Relaxed surfaces of Co4GeSn7 (Amm2)

Miller indices refer to the conventional cell with roughly a = 5.4 Å, b = 8.9 Å, c = 8.9 Å. A slab's termination, or an adsorbate's site, needn't be the most stable one. Unless it was free, the lattice is the bulk crystal's, which may come from another functional.

A (010) slab (8 Co, 2 Ge and 14 Sn atoms, net moment 0.1 μB), relaxed in r2SCAN with the first 10 atoms held:
24
Lattice="5.4024 0 0 0 8.8674 0 0 0 21.6362" pbc="T T F"
Co 1.323 6.662 9.297
Co 4.079 6.662 9.297
Co 1.323 2.229 9.393
Co 4.079 2.229 9.393
Sn 2.701 4.441 10.079
Sn 0 8.86 10.085
Sn 2.701 1.52 11.551
Ge 0 2.933 11.551
Sn 0 5.831 11.551
Sn 2.701 7.386 11.551
Sn 2.701 6.103 6.96
Sn 0 1.401 7.05
Sn 2.701 2.939 7.092
Ge 0 7.357 7.365
Sn 2.701 0.033 8.514
Sn 0 4.412 8.574
Sn 0 8.847 13.243
Sn 2.701 4.428 13.27
Co 1.258 2.257 13.589
Co 4.145 2.257 13.589
Co 1.345 6.641 13.695
Co 4.057 6.641 13.695
Sn 2.701 0.059 14.667
Sn 0 4.445 14.732

A (010) slab (8 Co, 2 Ge and 14 Sn atoms, net moment 0.3 μB), relaxed in r2SCAN with the first 12 atoms held:
24
Lattice="5.4024 0 0 0 8.8674 0 0 0 21.6362" pbc="T T F"
Sn 2.701 6.103 5.71
Sn 0 1.401 5.8
Sn 2.701 2.939 5.842
Ge 0 7.357 6.115
Sn 2.701 0.033 7.264
Sn 0 4.412 7.324
Co 1.323 6.662 8.047
Co 4.079 6.662 8.047
Co 1.323 2.229 8.143
Co 4.079 2.229 8.143
Sn 2.701 4.441 8.829
Sn 0 8.86 8.835
Sn 2.701 1.53 10.234
Ge 0 2.931 10.17
Sn 0 5.77 10.227
Sn 2.701 7.431 10.202
Sn 2.701 4.464 11.983
Sn 0 8.828 11.965
Co 1.254 2.27 12.276
Co 4.148 2.27 12.276
Co 1.356 6.647 12.358
Co 4.046 6.647 12.358
Sn 2.701 8.796 13.339
Sn 0 4.539 13.373

A (010) slab (8 Co, 2 Ge and 14 Sn atoms, net moment 0.1 μB), relaxed in r2SCAN with the first 12 atoms held:
24
Lattice="5.4024 0 0 0 8.8674 0 0 0 21.6362" pbc="T T F"
Sn 2.701 0.059 5.719
Sn 0 4.445 5.654
Co 1.345 6.641 6.691
Co 4.057 6.641 6.691
Co 1.258 2.257 6.797
Co 4.145 2.257 6.797
Sn 2.701 4.428 7.116
Sn 0 8.847 7.144
Sn 2.701 1.52 8.835
Ge 0 2.933 8.835
Sn 0 5.831 8.835
Sn 2.701 7.386 8.835
Sn 0 0.003 10.221
Sn 2.701 4.439 10.252
Co 1.306 2.246 10.91
Co 4.096 2.246 10.91
Co 1.356 6.645 10.972
Co 4.047 6.645 10.972
Sn 2.701 0.038 11.847
Sn 0 4.429 11.827
Ge 0 7.34 12.895
Sn 2.701 2.929 13.229
Sn 0 1.393 13.26
Sn 2.701 6.098 13.339

A (010) slab with C added as an adsorbate (1 C, 16 Co, 4 Ge and 28 Sn atoms, net moment 1.7 μB), relaxed in r2SCAN with the first 24 atoms held:
49
Lattice="5.4024 8.8674 0 -5.4024 8.8674 0 0 0 21.6362" pbc="T T F"
Sn -2.701 6.103 5.71
Sn 2.701 6.103 5.71
Sn 0 1.401 5.8
Sn 0 10.268 5.8
Sn -2.701 11.807 5.842
Sn 2.701 11.807 5.842
Ge 0 7.357 6.115
Ge 0 16.224 6.115
Sn 0 4.412 7.324
Sn -2.701 8.901 7.264
Sn 2.701 8.901 7.264
Sn 0 13.28 7.324
Co -1.323 6.662 8.047
Co 1.323 6.662 8.047
Co -1.323 15.53 8.047
Co 1.323 15.53 8.047
Co -1.323 2.229 8.143
Co 1.323 2.229 8.143
Co -1.323 11.096 8.143
Co 1.323 11.096 8.143
Sn -2.701 4.441 8.829
Sn 2.701 4.441 8.829
Sn 0 8.86 8.835
Sn 0 17.728 8.835
Ge 0.006 2.939 10.16
Sn 0.006 5.792 10.205
Sn 2.701 7.446 10.171
Sn -2.701 10.324 10.227
Sn 2.701 10.392 10.233
Ge -0.007 11.807 10.161
Sn -0.006 14.659 10.205
Sn -2.701 7.387 10.319
Sn 2.701 4.442 11.88
Sn 2.701 13.279 11.988
Sn -5.247 8.875 12.056
Sn -0.154 8.874 12.056
Co -1.179 2.247 12.198
Co 1.18 11.115 12.198
Co -3.995 11.132 12.336
Co -1.405 11.134 12.335
Co -1.191 6.539 12.354
Co 1.439 6.677 12.416
Co 3.964 6.677 12.416
Co 1.191 15.407 12.354
C -2.7 10.269 13.141
Sn 2.701 9.089 13.207
Sn 0.041 4.392 13.315
Sn -0.04 13.259 13.316
Sn -2.701 8.037 13.868

A (010) slab with C added as an adsorbate (1 C, 16 Co, 4 Ge and 28 Sn atoms, net moment 0.4 μB), relaxed in r2SCAN with the first 24 atoms held:
49
Lattice="5.4024 8.8674 0 -5.4024 8.8674 0 0 0 21.6362" pbc="T T F"
Sn -2.701 6.103 5.71
Sn 2.701 6.103 5.71
Sn 0 1.401 5.8
Sn 0 10.268 5.8
Sn -2.701 11.807 5.842
Sn 2.701 11.807 5.842
Ge 0 7.357 6.115
Ge 0 16.224 6.115
Sn 0 4.412 7.324
Sn -2.701 8.901 7.264
Sn 2.701 8.901 7.264
Sn 0 13.28 7.324
Co -1.323 6.662 8.047
Co 1.323 6.662 8.047
Co -1.323 15.53 8.047
Co 1.323 15.53 8.047
Co -1.323 2.229 8.143
Co 1.323 2.229 8.143
Co -1.323 11.096 8.143
Co 1.323 11.096 8.143
Sn -2.701 4.441 8.829
Sn 2.701 4.441 8.829
Sn 0 8.86 8.835
Sn 0 17.728 8.835
Ge 0 2.961 10.219
Sn -2.711 7.4 10.183
Sn 2.711 7.401 10.183
Sn -2.697 10.395 10.21
Sn 2.697 10.395 10.21
Ge 0 11.819 10.174
Sn 0 14.621 10.194
Sn 0 5.782 10.35
Sn 0 0.018 11.871
Sn 0 8.811 11.943
Sn -2.566 4.438 12.082
Sn 2.565 4.439 12.083
Co -1.239 11.164 12.235
Co 1.239 11.163 12.234
Co -1.267 2.222 12.311
Co 1.267 2.222 12.311
Co -1.516 6.755 12.343
Co 1.517 6.756 12.344
Co -1.248 15.502 12.422
Co 1.246 15.502 12.422
C -0.001 3.1 13.15
Sn -2.724 8.953 13.274
Sn 2.723 8.955 13.274
Sn 0 13.271 13.354
Sn -0.001 5.304 13.868

A (010) slab with CH3 added as an adsorbate (1 C, 16 Co, 4 Ge, 3 H and 28 Sn atoms, net moment 0.2 μB), relaxed in r2SCAN with the first 24 atoms held:
52
Lattice="5.4024 8.8674 0 -5.4024 8.8674 0 0 0 21.6362" pbc="T T F"
Sn 0 4.445 5.654
Sn -2.701 8.926 5.719
Sn 2.701 8.926 5.719
Sn 0 13.312 5.654
Co -1.345 6.641 6.691
Co 1.345 6.641 6.691
Co -1.345 15.508 6.691
Co 1.345 15.508 6.691
Co -1.258 2.257 6.797
Co 1.258 2.257 6.797
Co -1.258 11.125 6.797
Co 1.258 11.125 6.797
Sn 0 8.847 7.144
Sn -2.701 13.295 7.116
Sn 2.701 13.295 7.116
Sn 0 17.714 7.144
Ge 0 2.933 8.835
Sn 0 5.831 8.835
Sn -2.701 7.386 8.835
Sn 2.701 7.386 8.835
Sn -2.701 10.387 8.835
Sn 2.701 10.387 8.835
Ge 0 11.8 8.835
Sn 0 14.698 8.835
Sn 0 0.029 10.185
Sn 0 8.864 10.174
Sn -2.681 13.306 10.252
Sn 2.681 13.306 10.252
Co -1.311 2.253 10.908
Co 1.311 2.254 10.908
Co -1.29 11.082 10.906
Co 1.29 11.083 10.907
Co -1.326 15.531 10.911
Co 1.325 15.532 10.913
Co -1.36 6.664 11.15
Co 1.362 6.664 11.152
Sn 0 4.42 11.768
Sn -2.702 8.909 11.813
Sn 2.703 8.909 11.813
Sn 0 13.289 11.84
Ge -0.001 16.295 12.845
Ge -0.002 7.433 12.999
Sn 0 10.23 13.245
Sn -2.652 11.729 13.249
Sn 2.652 11.729 13.249
Sn -0.001 1.411 13.273
Sn -2.928 6.004 13.264
Sn 2.931 6.003 13.265
C -0.002 6.894 14.922
H 0 5.811 15.045
H -0.889 7.315 15.395
H 0.885 7.317 15.393

A (010) slab with CH3 added as an adsorbate (1 C, 16 Co, 4 Ge, 3 H and 28 Sn atoms, net moment 0.3 μB), relaxed in r2SCAN with the first 24 atoms held:
52
Lattice="5.4024 8.8674 0 -5.4024 8.8674 0 0 0 21.6362" pbc="T T F"
Sn 0 4.445 5.654
Sn -2.701 8.926 5.719
Sn 2.701 8.926 5.719
Sn 0 13.312 5.654
Co -1.345 6.641 6.691
Co 1.345 6.641 6.691
Co -1.345 15.508 6.691
Co 1.345 15.508 6.691
Co -1.258 2.257 6.797
Co 1.258 2.257 6.797
Co -1.258 11.125 6.797
Co 1.258 11.125 6.797
Sn 0 8.847 7.144
Sn -2.701 13.295 7.116
Sn 2.701 13.295 7.116
Sn 0 17.714 7.144
Ge 0 2.933 8.835
Sn 0 5.831 8.835
Sn -2.701 7.386 8.835
Sn 2.701 7.386 8.835
Sn -2.701 10.387 8.835
Sn 2.701 10.387 8.835
Ge 0 11.8 8.835
Sn 0 14.698 8.835
Sn 2.702 4.433 10.184
Sn -5.383 8.88 10.218
Sn -0.017 8.879 10.218
Sn 2.702 13.288 10.233
Co -1.302 2.24 10.897
Co 1.321 2.275 10.922
Co -4.037 6.629 10.942
Co -1.365 6.629 10.943
Co -1.319 11.14 10.92
Co 1.303 11.107 10.898
Co 1.355 6.664 11.058
Co 4.049 6.663 11.056
Sn -0.009 4.413 11.811
Sn -2.7 8.893 11.84
Sn 2.703 8.937 11.778
Sn 0.009 13.281 11.809
Ge -0.11 7.348 12.89
Ge 0.11 16.214 12.887
Sn 2.702 5.922 13.212
Sn 2.701 11.751 13.244
Sn 0.027 1.403 13.262
Sn -2.7 6.011 13.292
Sn -0.029 10.271 13.262
Sn -2.702 11.797 13.254
C 2.712 6.773 15.22
H 2.727 7.86 15.161
H 1.816 6.439 15.738
H 3.602 6.416 15.734

A (010) slab with CH3 added as an adsorbate (1 C, 16 Co, 4 Ge, 3 H and 28 Sn atoms, net moment 0.9 μB), relaxed in r2SCAN with the first 24 atoms held:
52
Lattice="5.4024 8.8674 0 -5.4024 8.8674 0 0 0 21.6362" pbc="T T F"
Sn -2.701 6.103 5.71
Sn 2.701 6.103 5.71
Sn 0 1.401 5.8
Sn 0 10.268 5.8
Sn -2.701 11.807 5.842
Sn 2.701 11.807 5.842
Ge 0 7.357 6.115
Ge 0 16.224 6.115
Sn 0 4.412 7.324
Sn -2.701 8.901 7.264
Sn 2.701 8.901 7.264
Sn 0 13.28 7.324
Co -1.323 6.662 8.047
Co 1.323 6.662 8.047
Co -1.323 15.53 8.047
Co 1.323 15.53 8.047
Co -1.323 2.229 8.143
Co 1.323 2.229 8.143
Co -1.323 11.096 8.143
Co 1.323 11.096 8.143
Sn -2.701 4.441 8.829
Sn 2.701 4.441 8.829
Sn 0 8.86 8.835
Sn 0 17.728 8.835
Ge 0.006 2.93 10.18
Sn -0.012 5.771 10.234
Sn -2.701 7.437 10.189
Sn 2.701 7.427 10.205
Sn -2.701 10.384 10.235
Sn 2.701 10.398 10.236
Ge -0.006 11.797 10.18
Sn 0.012 14.639 10.234
Sn -2.701 4.463 12.002
Sn 2.701 4.471 12.016
Sn -5.359 8.834 12.035
Sn -0.044 8.834 12.035
Co -1.256 2.265 12.283
Co 1.266 2.274 12.289
Co -1.266 11.141 12.289
Co 1.256 11.132 12.283
Co -1.351 6.633 12.36
Co 1.355 6.662 12.371
Co 4.047 6.662 12.371
Co 1.351 15.501 12.36
Sn 2.701 8.824 13.319
Sn -0.005 4.541 13.388
Sn 0.005 13.409 13.388
Sn -2.701 8.743 13.478
C -2.701 8.96 15.647
H -3.59 9.511 15.949
H -1.812 9.511 15.949
H -2.701 7.971 16.099

A (010) slab with CH3 added as an adsorbate (1 C, 16 Co, 4 Ge, 3 H and 28 Sn atoms, net moment 0.4 μB), relaxed in r2SCAN with the first 24 atoms held:
52
Lattice="5.4024 8.8674 0 -5.4024 8.8674 0 0 0 21.6362" pbc="T T F"
Sn -2.701 6.103 5.71
Sn 2.701 6.103 5.71
Sn 0 1.401 5.8
Sn 0 10.268 5.8
Sn -2.701 11.807 5.842
Sn 2.701 11.807 5.842
Ge 0 7.357 6.115
Ge 0 16.224 6.115
Sn 0 4.412 7.324
Sn -2.701 8.901 7.264
Sn 2.701 8.901 7.264
Sn 0 13.28 7.324
Co -1.323 6.662 8.047
Co 1.323 6.662 8.047
Co -1.323 15.53 8.047
Co 1.323 15.53 8.047
Co -1.323 2.229 8.143
Co 1.323 2.229 8.143
Co -1.323 11.096 8.143
Co 1.323 11.096 8.143
Sn -2.701 4.441 8.829
Sn 2.701 4.441 8.829
Sn 0 8.86 8.835
Sn 0 17.728 8.835
Ge -0.019 2.934 10.14
Ge 0.013 11.814 10.126
Sn -0.034 5.812 10.213
Sn 2.7 7.425 10.192
Sn 2.697 10.353 10.195
Sn 0.042 14.696 10.226
Sn -2.698 7.448 10.319
Sn -2.698 10.371 10.298
Sn 2.697 4.474 11.875
Sn 2.702 13.232 11.899
Co -1.24 2.206 12.229
Co 1.142 2.354 12.236
Sn -0.239 8.825 12.219
Co 1.234 11.086 12.226
Co -1.145 11.24 12.232
Sn -5.153 8.805 12.285
Co -1.353 6.51 12.429
Co 1.341 6.671 12.383
Co 4.062 6.672 12.353
Co 1.373 15.386 12.445
Sn 2.698 8.842 13.181
Sn 0.048 4.457 13.343
Sn -0.054 13.35 13.324
C -2.813 6.978 13.982
H -1.683 6.872 14.117
Sn -2.685 10.657 14.13
H -2.979 8.009 14.314
H -3.176 6.311 14.767
